Relaxed structures from a DFT study of gaseous Si(OMe); name: methoxosilicon

They can include metastable forms and fragments. An ion may have rearranged or come apart. Learned potentials proposed many of the starting structures.

The neutral form of Si(OMe) (1 C, 3 H, 1 O and 1 Si atoms, doublet), relaxed in ωB97X-D3(BJ):
6
pbc="F F F"
Si -1.048 -1.09 -1.674
C 0.266 0.226 0.368
O -0.888 -0.049 -0.42
H 0.036 0.017 1.414
H 0.52 1.283 0.263
H 1.115 -0.387 0.049

The cation of Si(OMe) (1 C, 3 H, 1 O and 1 Si atoms, charge +1, singlet), relaxed in ωB97X-D3(BJ):
6
pbc="F F F"
Si -1.455 -0.928 -1.679
C 0.35 0.223 0.404
O -0.529 -0.337 -0.61
H -0.15 0.107 1.362
H 0.502 1.271 0.155
H 1.281 -0.337 0.368

The anion of Si(OMe) (1 C, 3 H, 1 O and 1 Si atoms, charge -1, triplet), relaxed in ωB97X-D3(BJ):
6
pbc="F F F"
Si -1.139 -1.375 -1.375
C 0.256 0.274 0.306
O -0.663 0.17 -0.739
H -0.097 -0.241 1.214
H 0.412 1.335 0.553
H 1.231 -0.163 0.041
